Relaxed crystal structures

MgTeO4 (P21/c), relaxed in r2SCAN+rVV10:
{"group": "P2_1/c", "cell": {"a": 5.563, "b": 4.653, "c": 5.552, "beta": 112.71}, "sites": [["Mg", "2a", 0, 0, 0], ["Te", "2d", 0.5, 0, 0.5], ["O", "4e", 0.8213, 0.3189, 0.1343], ["O", "4e", 0.3524, 0.2782, 0.6727]]}

ZnTeO4 (P21/c), relaxed in r2SCAN+rVV10:
{"group": "P2_1/c", "cell": {"a": 5.603, "b": 4.68, "c": 5.551, "beta": 113.01}, "sites": [["Zn", "2a", 0, 0, 0], ["Te", "2d", 0.5, 0, 0.5], ["O", "4e", 0.822, 0.3198, 0.1378], ["O", "4e", 0.3543, 0.2732, 0.676]]}

MgTeO4 (Pnc2), relaxed in r2SCAN+rVV10:
{"group": "Pnc2", "cell": {"a": 5.106, "b": 4.597, "c": 5.554}, "sites": [["Te", "2a", 0, 0, 0.17], ["Mg", "2b", 0.5, 0, 0.8492], ["O", "4c", 0.1618, 0.2435, 0.9069], ["O", "4c", 0.6933, 0.2094, 0.1349]]}
